Relaxed structures from a DFT study of an adlayer of CN on Si-terminated NbSi2(10-12)

They can include metastable forms and reference structures, such as a clean host or a free molecule. Learned potentials proposed many of the starting structures, and made any amorphous part.

A slab (C6N6Nb27Si60), relaxed in rev-vdW-DF2 with the first 45 atoms held:
99
Lattice="14.3393 0 0 -4.658 10.7008 0 0 0 25" pbc="T T F"
Si 10.837 1.617 6
Si 6.56 2.243 6.037
Si -0.275 5.184 6
Si 9.787 5.81 6.037
Si 2.952 8.751 6
Si -1.325 9.377 6.037
Si 13.782 0.504 6.487
Si 2.67 4.071 6.487
Si 5.897 7.638 6.487
Nb 8.364 0.541 6.881
Si 4.105 1.081 6.863
Nb 11.592 4.108 6.881
Si 7.332 4.648 6.863
Nb 0.479 7.674 6.881
Si 10.559 8.215 6.863
Nb 0.284 2.986 7.313
Nb 3.511 6.553 7.313
Nb 6.738 10.12 7.313
Nb 1.702 0.082 7.744
Nb 4.929 3.648 7.744
Nb 8.156 7.215 7.744
Si 9.119 3.031 7.763
Si -1.993 6.598 7.763
Si 1.234 10.165 7.763
Si 12.238 1.901 8.138
Si 1.126 5.468 8.138
Si 4.353 9.035 8.138
Si 6.803 2.023 8.588
Si 2.526 2.649 8.626
Si 10.03 5.59 8.588
Si 5.753 6.216 8.626
Si -1.082 9.157 8.588
Si 8.981 9.783 8.626
Si 9.748 0.911 9.076
Si -1.364 4.478 9.076
Si 1.863 8.045 9.076
Nb 4.331 0.947 9.47
Si 0.071 1.487 9.451
Nb 7.558 4.514 9.47
Si 3.298 5.054 9.451
Nb 10.785 8.081 9.47
Si 6.525 8.621 9.451
Nb 10.589 3.393 9.901
Nb -0.523 6.96 9.901
Nb 2.704 10.526 9.901
Nb 11.999 0.491 10.319
Si 5.084 3.438 10.321
Nb 0.888 4.054 10.317
Si 8.323 7.005 10.338
Nb 4.121 7.63 10.327
Si -2.815 10.569 10.334
Si 8.211 2.3 10.714
Si 11.432 5.885 10.704
Si 0.335 9.412 10.718
Si 12.83 3.029 11.166
Si 5.941 5.995 11.242
Si 1.738 6.567 11.167
Si 9.169 9.562 11.234
Si 4.946 10.157 11.183
Si 2.705 2.413 11.254
Si 5.731 1.25 11.562
Si 8.941 4.804 11.587
Si -2.181 8.429 11.642
Nb 0.307 1.37 12.045
Nb 3.569 4.922 12.044
Nb 6.789 8.505 12.039
Si -0.642 5.486 12.146
Si 10.42 1.975 12.186
Si 2.568 9.105 12.214
Nb 3.35 0.152 12.42
Nb 6.543 3.709 12.496
Nb 9.814 7.282 12.528
Nb 7.91 0.948 12.887
Nb 11.138 4.511 12.858
Nb 0.07 8.08 12.934
Si 11.857 0.24 13.012
Si 0.829 3.775 13.02
Si 4.034 7.358 13.028
Si 7.37 6.169 13.347
Si 4.124 2.561 13.37
Si -3.703 9.737 13.514
Si -2.099 6.747 13.647
Si 0.981 10.48 13.633
Si 13.009 2.884 13.73
Si 8.89 3.299 13.69
Si 1.921 6.407 13.768
Si 5.114 10 13.777
C 13.294 1.007 13.896
C 2.265 4.547 13.931
C 5.476 8.13 13.918
N 0.173 0.485 14.095
C 6.241 2.306 14.052
N 3.502 4.026 14.126
C 9.524 5.875 14.079
N 6.712 7.612 14.119
C -1.172 9.165 14.196
N -2.149 9.895 14.458
N 6.401 1.149 14.599
N 9.658 4.706 14.586

A slab (C6N6Nb27Si60), relaxed in rev-vdW-DF2 with the first 45 atoms held:
99
Lattice="14.3393 0 0 -4.658 10.7008 0 0 0 25" pbc="T T F"
Si 10.837 1.617 6
Si 6.56 2.243 6.037
Si -0.275 5.184 6
Si 9.787 5.81 6.037
Si 2.952 8.751 6
Si -1.325 9.377 6.037
Si 13.782 0.504 6.487
Si 2.67 4.071 6.487
Si 5.897 7.638 6.487
Nb 8.364 0.541 6.881
Si 4.105 1.081 6.863
Nb 11.592 4.108 6.881
Si 7.332 4.648 6.863
Nb 0.479 7.674 6.881
Si 10.559 8.215 6.863
Nb 0.284 2.986 7.313
Nb 3.511 6.553 7.313
Nb 6.738 10.12 7.313
Nb 1.702 0.082 7.744
Nb 4.929 3.648 7.744
Nb 8.156 7.215 7.744
Si 9.119 3.031 7.763
Si -1.993 6.598 7.763
Si 1.234 10.165 7.763
Si 12.238 1.901 8.138
Si 1.126 5.468 8.138
Si 4.353 9.035 8.138
Si 6.803 2.023 8.588
Si 2.526 2.649 8.626
Si 10.03 5.59 8.588
Si 5.753 6.216 8.626
Si -1.082 9.157 8.588
Si 8.981 9.783 8.626
Si 9.748 0.911 9.076
Si -1.364 4.478 9.076
Si 1.863 8.045 9.076
Nb 4.331 0.947 9.47
Si 0.071 1.487 9.451
Nb 7.558 4.514 9.47
Si 3.298 5.054 9.451
Nb 10.785 8.081 9.47
Si 6.525 8.621 9.451
Nb 10.589 3.393 9.901
Nb -0.523 6.96 9.901
Nb 2.704 10.526 9.901
Nb 12.005 0.495 10.324
Si 5.084 3.427 10.326
Nb 0.892 4.062 10.324
Si 8.311 6.994 10.326
Nb 4.12 7.629 10.324
Si -2.801 10.561 10.326
Si 8.209 2.298 10.713
Si 11.436 5.865 10.713
Si 0.324 9.432 10.713
Si 2.71 2.425 11.24
Si 12.829 3.028 11.186
Si 5.937 5.992 11.24
Si 1.717 6.595 11.186
Si 9.164 9.559 11.24
Si 4.945 10.162 11.186
Si 5.715 1.229 11.591
Si 8.942 4.795 11.591
Si -2.171 8.363 11.591
Nb 0.332 1.367 12.04
Nb 3.559 4.934 12.04
Nb 6.786 8.501 12.04
Si 10.429 1.969 12.202
Si -0.683 5.536 12.202
Si 2.545 9.103 12.202
Nb 3.313 0.139 12.489
Nb 6.54 3.706 12.489
Nb 9.768 7.274 12.489
Nb 7.912 0.953 12.887
Nb 11.138 4.52 12.887
Nb 0.027 8.087 12.887
Si 11.907 0.237 13.019
Si 0.795 3.804 13.019
Si 4.022 7.37 13.019
Si 4.119 2.593 13.351
Si 7.347 6.159 13.352
Si -3.766 9.726 13.351
Si 8.893 3.301 13.689
Si -2.219 6.869 13.689
Si 1.008 10.435 13.689
Si 13.017 2.875 13.769
Si 1.905 6.442 13.768
Si 5.132 10.008 13.769
C 13.353 0.998 13.918
C 2.24 4.565 13.918
C 5.468 8.132 13.918
N 0.243 0.472 14.125
C 6.242 2.312 14.058
N 3.47 4.039 14.125
C 9.467 5.879 14.058
N 6.698 7.606 14.125
C -1.644 9.446 14.058
N 6.402 1.157 14.6
N 9.627 4.724 14.599
N -1.484 8.291 14.6

A slab (C8N8Nb27Si60), relaxed in rev-vdW-DF2 with the first 45 atoms held:
103
Lattice="14.3393 0 0 -4.658 10.7008 0 0 0 25" pbc="T T F"
Si 10.837 1.617 6
Si 6.56 2.243 6.037
Si -0.275 5.184 6
Si 9.787 5.81 6.037
Si 2.952 8.751 6
Si -1.325 9.377 6.037
Si 13.782 0.504 6.487
Si 2.67 4.071 6.487
Si 5.897 7.638 6.487
Nb 8.364 0.541 6.881
Si 4.105 1.081 6.863
Nb 11.592 4.108 6.881
Si 7.332 4.648 6.863
Nb 0.479 7.674 6.881
Si 10.559 8.215 6.863
Nb 0.284 2.986 7.313
Nb 3.511 6.553 7.313
Nb 6.738 10.12 7.313
Nb 1.702 0.082 7.744
Nb 4.929 3.648 7.744
Nb 8.156 7.215 7.744
Si 9.119 3.031 7.763
Si -1.993 6.598 7.763
Si 1.234 10.165 7.763
Si 12.238 1.901 8.138
Si 1.126 5.468 8.138
Si 4.353 9.035 8.138
Si 6.803 2.023 8.588
Si 2.526 2.649 8.626
Si 10.03 5.59 8.588
Si 5.753 6.216 8.626
Si -1.082 9.157 8.588
Si 8.981 9.783 8.626
Si 9.748 0.911 9.076
Si -1.364 4.478 9.076
Si 1.863 8.045 9.076
Nb 4.331 0.947 9.47
Si 0.071 1.487 9.451
Nb 7.558 4.514 9.47
Si 3.298 5.054 9.451
Nb 10.785 8.081 9.47
Si 6.525 8.621 9.451
Nb 10.589 3.393 9.901
Nb -0.523 6.96 9.901
Nb 2.704 10.526 9.901
Nb 12.005 0.5 10.329
Si 5.078 3.438 10.325
Nb 0.888 4.054 10.321
Si 8.324 7.006 10.336
Nb 4.112 7.624 10.323
Si -2.792 10.575 10.343
Si 8.217 2.296 10.725
Si 11.429 5.851 10.726
Si 0.318 9.414 10.738
Si 2.719 2.428 11.246
Si 12.838 3.021 11.17
Si 5.946 6.004 11.219
Si 1.728 6.573 11.169
Si 9.165 9.559 11.239
Si 4.948 10.157 11.191
Si 5.743 1.276 11.556
Si 8.96 4.808 11.584
Si -2.137 8.404 11.561
Nb 0.344 1.371 12.018
Nb 3.582 4.938 12.022
Nb 6.803 8.52 12.046
Si -0.687 5.527 12.132
Si 2.522 9.101 12.131
Si 10.436 1.966 12.206
Nb 3.365 0.153 12.541
Nb 6.554 3.734 12.482
Nb 9.816 7.271 12.534
Nb 7.897 0.926 12.9
Nb 11.17 4.507 12.933
Nb 0.028 8.055 12.945
Si 11.916 0.247 13.031
Si 0.814 3.821 12.993
Si 4.019 7.391 12.996
Si 7.34 6.179 13.33
Si -3.792 9.776 13.338
Si 4.108 2.638 13.362
Si 8.872 3.292 13.672
Si -1.246 2.91 13.789
Si 1.976 6.479 13.802
Si -2.253 6.94 13.787
Si 5.148 10.03 13.779
Si 0.981 10.537 13.798
C 13.337 1.051 13.938
C 2.221 4.617 13.93
C 5.456 8.154 13.915
N 0.233 0.515 14.131
C 6.268 2.381 14.062
N 3.462 4.088 14.128
C 9.488 5.864 14.073
N 6.685 7.618 14.107
C -1.598 9.488 14.095
N 6.394 1.246 14.648
N 9.588 4.694 14.589
N -1.543 8.343 14.655
N -2.013 5.508 14.831
N 1.21 9.085 14.811
C -1.755 4.316 14.989
C 1.462 7.897 15.004

A slab (C8N8Nb27Si60), relaxed in rev-vdW-DF2 with the first 45 atoms held:
103
Lattice="14.3393 0 0 -4.658 10.7008 0 0 0 25" pbc="T T F"
Si 10.837 1.617 6
Si 6.56 2.243 6.037
Si -0.275 5.184 6
Si 9.787 5.81 6.037
Si 2.952 8.751 6
Si -1.325 9.377 6.037
Si 13.782 0.504 6.487
Si 2.67 4.071 6.487
Si 5.897 7.638 6.487
Nb 8.364 0.541 6.881
Si 4.105 1.081 6.863
Nb 11.592 4.108 6.881
Si 7.332 4.648 6.863
Nb 0.479 7.674 6.881
Si 10.559 8.215 6.863
Nb 0.284 2.986 7.313
Nb 3.511 6.553 7.313
Nb 6.738 10.12 7.313
Nb 1.702 0.082 7.744
Nb 4.929 3.648 7.744
Nb 8.156 7.215 7.744
Si 9.119 3.031 7.763
Si -1.993 6.598 7.763
Si 1.234 10.165 7.763
Si 12.238 1.901 8.138
Si 1.126 5.468 8.138
Si 4.353 9.035 8.138
Si 6.803 2.023 8.588
Si 2.526 2.649 8.626
Si 10.03 5.59 8.588
Si 5.753 6.216 8.626
Si -1.082 9.157 8.588
Si 8.981 9.783 8.626
Si 9.748 0.911 9.076
Si -1.364 4.478 9.076
Si 1.863 8.045 9.076
Nb 4.331 0.947 9.47
Si 0.071 1.487 9.451
Nb 7.558 4.514 9.47
Si 3.298 5.054 9.451
Nb 10.785 8.081 9.47
Si 6.525 8.621 9.451
Nb 10.589 3.393 9.901
Nb -0.523 6.96 9.901
Nb 2.704 10.526 9.901
Nb 11.997 0.491 10.319
Si 5.094 3.443 10.343
Nb 0.892 4.067 10.329
Si 8.306 7.003 10.32
Nb 4.114 7.618 10.32
Si -2.786 10.573 10.335
Si 8.205 2.277 10.744
Si 11.444 5.864 10.727
Si 0.317 9.418 10.727
Si 2.711 2.429 11.241
Si 12.832 3.024 11.19
Si 5.947 5.995 11.241
Si 1.724 6.588 11.17
Si 9.174 9.574 11.215
Si 4.96 10.131 11.158
Si 5.744 1.273 11.558
Si 8.971 4.84 11.56
Si -2.152 8.378 11.582
Nb 0.351 1.389 12.044
Nb 3.572 4.942 12.019
Nb 6.815 8.502 12.016
Si 2.533 9.093 12.132
Si 10.399 1.969 12.155
Si -0.679 5.534 12.207
Nb 3.36 0.141 12.533
Nb 6.592 3.727 12.543
Nb 9.78 7.309 12.474
Nb 7.899 0.906 12.939
Nb 11.123 4.498 12.905
Nb 0.053 8.074 12.932
Si 11.915 0.26 12.979
Si 0.805 3.814 13.03
Si 4.031 7.396 12.996
Si 4.095 2.649 13.34
Si -3.772 9.749 13.328
Si 7.335 6.212 13.36
Si -2.243 6.863 13.673
Si 13.033 2.899 13.78
Si 8.852 3.424 13.825
Si 1.976 6.479 13.791
Si 5.22 10.067 13.753
Si 0.964 10.509 13.788
C 13.343 1.021 13.913
C 2.224 4.621 13.938
C 5.444 8.202 13.918
N 0.233 0.487 14.108
C 6.274 2.364 14.091
N 3.459 4.087 14.134
C 9.495 5.973 14.063
N 6.681 7.666 14.113
C -1.629 9.434 14.071
N 6.336 1.216 14.645
N -1.528 8.264 14.589
N 9.628 4.845 14.655
C 9.132 1.884 14.806
N 1.208 9.078 14.829
N 9.274 0.682 15.004
C 1.468 7.886 14.989

A slab (C8N8Nb27Si60), relaxed in rev-vdW-DF2 with the first 45 atoms held:
103
Lattice="14.3393 0 0 -4.658 10.7008 0 0 0 25" pbc="T T F"
Si 10.837 1.617 6
Si 6.56 2.243 6.037
Si -0.275 5.184 6
Si 9.787 5.81 6.037
Si 2.952 8.751 6
Si -1.325 9.377 6.037
Si 13.782 0.504 6.487
Si 2.67 4.071 6.487
Si 5.897 7.638 6.487
Nb 8.364 0.541 6.881
Si 4.105 1.081 6.863
Nb 11.592 4.108 6.881
Si 7.332 4.648 6.863
Nb 0.479 7.674 6.881
Si 10.559 8.215 6.863
Nb 0.284 2.986 7.313
Nb 3.511 6.553 7.313
Nb 6.738 10.12 7.313
Nb 1.702 0.082 7.744
Nb 4.929 3.648 7.744
Nb 8.156 7.215 7.744
Si 9.119 3.031 7.763
Si -1.993 6.598 7.763
Si 1.234 10.165 7.763
Si 12.238 1.901 8.138
Si 1.126 5.468 8.138
Si 4.353 9.035 8.138
Si 6.803 2.023 8.588
Si 2.526 2.649 8.626
Si 10.03 5.59 8.588
Si 5.753 6.216 8.626
Si -1.082 9.157 8.588
Si 8.981 9.783 8.626
Si 9.748 0.911 9.076
Si -1.364 4.478 9.076
Si 1.863 8.045 9.076
Nb 4.331 0.947 9.47
Si 0.071 1.487 9.451
Nb 7.558 4.514 9.47
Si 3.298 5.054 9.451
Nb 10.785 8.081 9.47
Si 6.525 8.621 9.451
Nb 10.589 3.393 9.901
Nb -0.523 6.96 9.901
Nb 2.704 10.526 9.901
Nb 11.997 0.489 10.342
Si 5.076 3.436 10.339
Nb 0.888 4.083 10.35
Si 8.315 6.988 10.349
Nb 4.109 7.619 10.328
Si -2.787 10.578 10.332
Si 8.225 2.32 10.72
Si 11.45 5.825 10.73
Si 0.318 9.418 10.73
Si 6.038 5.989 11.127
Si 4.964 10.155 11.136
Si 2.717 2.451 11.229
Si 12.826 3.024 11.182
Si 1.718 6.593 11.201
Si 9.201 9.575 11.189
Si 5.756 1.283 11.547
Si -2.091 8.421 11.537
Si 8.877 4.935 11.807
Nb 0.341 1.378 12.041
Nb 3.581 4.956 12.042
Nb 6.714 8.42 12.115
Si 2.458 9.1 12.074
Si 10.415 1.897 12.202
Si -0.762 5.617 12.258
Nb 9.901 7.406 12.416
Nb 3.394 0.191 12.503
Nb 6.551 3.687 12.509
Nb 7.923 0.897 12.841
Nb 11.18 4.401 12.899
Si 11.857 0.147 13.045
Si 0.759 3.875 13.023
Si 4.218 7.515 12.973
Nb 0.057 8.089 12.968
Si 4.1 2.663 13.326
Si -3.689 9.771 13.282
Si 6.054 5.987 13.555
Si 13.026 2.792 13.71
Si 8.978 3.243 13.662
C 8.319 7.355 13.727
Si 2.066 6.548 13.78
Si 5.019 9.855 13.803
Si 1.02 10.541 13.798
C 13.334 0.936 13.897
C 2.203 4.668 13.941
Si -2.427 7.049 14.02
N 0.24 0.445 14.078
C 6.433 2.332 14.107
N 3.415 4.076 14.116
C -1.541 9.569 14.069
N 7.172 7.3 14.193
N 6.465 1.212 14.689
N -1.489 8.443 14.661
C 11.785 5.126 14.835
N 1.261 9.111 14.847
C 1.539 7.925 14.985
N -2.191 5.962 15.626
C 5.22 9.358 15.585
N 5.28 9.057 16.711

A slab (C10N10Nb27Si60), relaxed in rev-vdW-DF2 with the first 45 atoms held:
107
Lattice="14.3393 0 0 -4.658 10.7008 0 0 0 25" pbc="T T F"
Si 10.837 1.617 6
Si 6.56 2.243 6.037
Si -0.275 5.184 6
Si 9.787 5.81 6.037
Si 2.952 8.751 6
Si -1.325 9.377 6.037
Si 13.782 0.504 6.487
Si 2.67 4.071 6.487
Si 5.897 7.638 6.487
Nb 8.364 0.541 6.881
Si 4.105 1.081 6.863
Nb 11.592 4.108 6.881
Si 7.332 4.648 6.863
Nb 0.479 7.674 6.881
Si 10.559 8.215 6.863
Nb 0.284 2.986 7.313
Nb 3.511 6.553 7.313
Nb 6.738 10.12 7.313
Nb 1.702 0.082 7.744
Nb 4.929 3.648 7.744
Nb 8.156 7.215 7.744
Si 9.119 3.031 7.763
Si -1.993 6.598 7.763
Si 1.234 10.165 7.763
Si 12.238 1.901 8.138
Si 1.126 5.468 8.138
Si 4.353 9.035 8.138
Si 6.803 2.023 8.588
Si 2.526 2.649 8.626
Si 10.03 5.59 8.588
Si 5.753 6.216 8.626
Si -1.082 9.157 8.588
Si 8.981 9.783 8.626
Si 9.748 0.911 9.076
Si -1.364 4.478 9.076
Si 1.863 8.045 9.076
Nb 4.331 0.947 9.47
Si 0.071 1.487 9.451
Nb 7.558 4.514 9.47
Si 3.298 5.054 9.451
Nb 10.785 8.081 9.47
Si 6.525 8.621 9.451
Nb 10.589 3.393 9.901
Nb -0.523 6.96 9.901
Nb 2.704 10.526 9.901
Nb 11.998 0.488 10.331
Si 5.1 3.451 10.342
Nb 0.886 4.058 10.323
Si 8.319 7.01 10.338
Nb 4.115 7.626 10.31
Si -2.779 10.578 10.371
Si 8.196 2.285 10.739
Si 11.434 5.847 10.737
Si 0.353 9.392 10.711
Si 2.719 2.43 11.241
Si 12.838 3.012 11.171
Si 5.954 6.009 11.228
Si 1.731 6.578 11.161
Si 9.171 9.551 11.209
Si 4.949 10.141 11.167
Si 5.733 1.261 11.57
Si 8.98 4.846 11.556
Si -2.128 8.403 11.566
Nb 0.339 1.375 12.027
Nb 3.589 4.969 12.006
Nb 6.806 8.513 12.021
Si 10.395 1.978 12.128
Si -0.681 5.516 12.135
Si 2.536 9.1 12.133
Nb 6.613 3.731 12.519
Nb 9.835 7.284 12.527
Nb 3.344 0.196 12.674
Nb 7.896 0.922 12.948
Nb 11.147 4.485 12.945
Nb 0.056 8.046 12.924
Si 11.849 0.27 13
Si 0.84 3.815 13.011
Si 4.047 7.399 12.978
Si 4.17 2.712 13.344
Si 7.326 6.221 13.341
Si -3.841 9.759 13.328
Si -1.228 2.921 13.789
Si 8.858 3.374 13.79
Si 2.001 6.484 13.78
Si -2.236 6.902 13.782
Si 5.182 10.038 13.81
Si 0.98 10.503 13.811
C 13.262 1.056 13.917
C 2.256 4.634 13.924
C 5.445 8.184 13.929
N 0.138 0.487 14.072
C 6.27 2.376 14.085
N 3.523 4.157 14.088
C 9.51 5.926 14.085
N 6.688 7.66 14.132
C -1.534 9.393 14.087
C 2.919 1.322 14.537
N 9.569 4.78 14.643
N 6.328 1.231 14.65
N -1.513 8.284 14.678
N 9.078 1.935 14.825
N -2.025 5.482 14.848
N 1.225 9.061 14.824
C 9.329 0.746 15.008
C -1.776 4.291 15.008
C 1.482 7.87 14.991
N 2.712 1.667 15.645

A slab (C10N10Nb27Si60), relaxed in rev-vdW-DF2 with the first 45 atoms held:
107
Lattice="14.3393 0 0 -4.658 10.7008 0 0 0 25" pbc="T T F"
Si 10.837 1.617 6
Si 6.56 2.243 6.037
Si -0.275 5.184 6
Si 9.787 5.81 6.037
Si 2.952 8.751 6
Si -1.325 9.377 6.037
Si 13.782 0.504 6.487
Si 2.67 4.071 6.487
Si 5.897 7.638 6.487
Nb 8.364 0.541 6.881
Si 4.105 1.081 6.863
Nb 11.592 4.108 6.881
Si 7.332 4.648 6.863
Nb 0.479 7.674 6.881
Si 10.559 8.215 6.863
Nb 0.284 2.986 7.313
Nb 3.511 6.553 7.313
Nb 6.738 10.12 7.313
Nb 1.702 0.082 7.744
Nb 4.929 3.648 7.744
Nb 8.156 7.215 7.744
Si 9.119 3.031 7.763
Si -1.993 6.598 7.763
Si 1.234 10.165 7.763
Si 12.238 1.901 8.138
Si 1.126 5.468 8.138
Si 4.353 9.035 8.138
Si 6.803 2.023 8.588
Si 2.526 2.649 8.626
Si 10.03 5.59 8.588
Si 5.753 6.216 8.626
Si -1.082 9.157 8.588
Si 8.981 9.783 8.626
Si 9.748 0.911 9.076
Si -1.364 4.478 9.076
Si 1.863 8.045 9.076
Nb 4.331 0.947 9.47
Si 0.071 1.487 9.451
Nb 7.558 4.514 9.47
Si 3.298 5.054 9.451
Nb 10.785 8.081 9.47
Si 6.525 8.621 9.451
Nb 10.589 3.393 9.901
Nb -0.523 6.96 9.901
Nb 2.704 10.526 9.901
Si 5.082 3.434 10.33
Nb 0.884 4.063 10.305
Nb 4.112 7.627 10.336
Si -2.762 10.59 10.327
Nb 11.997 0.486 10.408
Si 8.324 6.994 10.36
Si 8.196 2.278 10.736
Si 11.479 5.805 10.697
Si 0.303 9.411 10.739
Si 9.241 9.594 11.125
Si 2.726 2.449 11.236
Si 12.829 3.014 11.181
Si 5.941 5.981 11.173
Si 1.72 6.567 11.159
Si 4.96 10.151 11.212
Si 5.744 1.27 11.554
Si 8.984 4.833 11.566
Si -2.139 8.392 11.557
Nb 0.359 1.414 12.013
Nb 3.581 4.95 12.021
Si 10.364 1.974 12.094
Si -0.681 5.534 12.136
Nb 6.832 8.46 12.112
Si 2.481 9.141 12.113
Nb 3.379 0.162 12.521
Nb 6.603 3.698 12.505
Nb 9.793 7.305 12.62
Nb 11.169 4.5 12.943
Nb 7.907 0.921 12.953
Si 0.885 3.839 12.951
Si 3.885 7.437 12.968
Nb 0.009 8.054 12.955
Si 11.894 0.328 13.23
Si 4.098 2.66 13.35
Si -3.703 9.935 13.308
Si 7.139 6.063 13.355
C 8.72 8.699 13.661
Si -1.154 3.048 13.796
Si 8.872 3.36 13.779
Si 1.933 6.465 13.821
Si -2.256 6.97 13.813
Si 0.963 10.503 13.788
C 2.247 4.625 13.939
C 5.296 8.167 13.93
Si 5.153 10.059 13.867
C 13.383 1.227 13.971
N 7.847 9.49 13.998
N 0.258 0.637 14.131
C 6.242 2.354 14.069
N 3.497 4.116 14.15
C 9.582 5.866 14.11
N 6.378 7.39 14.08
C -1.597 9.53 14.102
N 6.312 1.214 14.638
N 9.593 4.744 14.684
N -1.564 8.388 14.668
N 1.188 9.07 14.827
N 9.045 1.946 14.861
N -2.013 5.555 14.855
C -1.752 4.367 15.024
C 1.44 7.88 15.012
C 9.245 0.751 15.058

A slab (C10N10Nb27Si60), relaxed in rev-vdW-DF2 with the first 45 atoms held:
107
Lattice="14.3393 0 0 -4.658 10.7008 0 0 0 25" pbc="T T F"
Si 10.837 1.617 6
Si 6.56 2.243 6.037
Si -0.275 5.184 6
Si 9.787 5.81 6.037
Si 2.952 8.751 6
Si -1.325 9.377 6.037
Si 13.782 0.504 6.487
Si 2.67 4.071 6.487
Si 5.897 7.638 6.487
Nb 8.364 0.541 6.881
Si 4.105 1.081 6.863
Nb 11.592 4.108 6.881
Si 7.332 4.648 6.863
Nb 0.479 7.674 6.881
Si 10.559 8.215 6.863
Nb 0.284 2.986 7.313
Nb 3.511 6.553 7.313
Nb 6.738 10.12 7.313
Nb 1.702 0.082 7.744
Nb 4.929 3.648 7.744
Nb 8.156 7.215 7.744
Si 9.119 3.031 7.763
Si -1.993 6.598 7.763
Si 1.234 10.165 7.763
Si 12.238 1.901 8.138
Si 1.126 5.468 8.138
Si 4.353 9.035 8.138
Si 6.803 2.023 8.588
Si 2.526 2.649 8.626
Si 10.03 5.59 8.588
Si 5.753 6.216 8.626
Si -1.082 9.157 8.588
Si 8.981 9.783 8.626
Si 9.748 0.911 9.076
Si -1.364 4.478 9.076
Si 1.863 8.045 9.076
Nb 4.331 0.947 9.47
Si 0.071 1.487 9.451
Nb 7.558 4.514 9.47
Si 3.298 5.054 9.451
Nb 10.785 8.081 9.47
Si 6.525 8.621 9.451
Nb 10.589 3.393 9.901
Nb -0.523 6.96 9.901
Nb 2.704 10.526 9.901
Nb 11.993 0.478 10.305
Si 5.076 3.454 10.327
Nb 0.884 4.056 10.323
Si 8.288 7.019 10.334
Nb 4.108 7.62 10.286
Si -2.792 10.598 10.348
Si 8.241 2.293 10.678
Si 11.463 5.832 10.686
Si 0.373 9.405 10.729
Si 12.821 3 11.129
Si 2.745 2.432 11.24
Si 1.723 6.615 11.179
Si 4.93 10.157 11.214
Si 5.959 5.987 11.294
Si 9.194 9.553 11.263
Si 5.767 1.335 11.596
Si 8.91 4.927 11.708
Si -2.125 8.556 11.657
Nb 0.345 1.367 12.085
Nb 3.562 4.982 12.079
Si -0.674 5.511 12.143
Nb 6.797 8.501 12.055
Si 10.503 1.871 12.169
Si 2.538 9.091 12.163
Nb 3.458 0.246 12.436
Nb 6.64 3.692 12.382
Nb 9.896 7.315 12.414
Nb 7.993 0.86 12.83
Nb 11.144 4.475 12.897
Si 4.176 7.447 12.911
Nb 0.112 8.024 12.925
Si 11.997 0.19 13.033
Si 0.799 3.797 13.015
Si 8.967 3.132 13.533
Si 12.986 2.902 13.614
Si -2.135 6.809 13.608
Si 4.589 2.89 13.683
C 13.343 1.108 13.943
C 2.218 4.597 13.885
C 5.459 8.37 13.929
Si 2.037 6.475 13.957
Si 5.855 0.054 14.054
N 3.46 4.099 14.093
Si 8.017 6.907 14.089
C 10.495 8.349 14.107
N 0.284 0.883 14.247
C 7.036 4.712 14.187
N 6.701 7.914 14.177
Si 5.13 10.217 14.17
Si -3.003 10.645 14.24
C 4.312 1.149 14.325
N 3.138 0.59 14.642
C 0.526 9.275 14.93
N 7.454 5.464 15.041
C 11.824 5.606 14.963
N -3.402 9.106 14.965
N 0.068 8.217 15.258
N 11.389 4.591 15.41
C 2.806 6.955 15.598
C 5.978 10.642 15.777
N 3.315 7.376 16.559
N 11.219 0.311 16.718
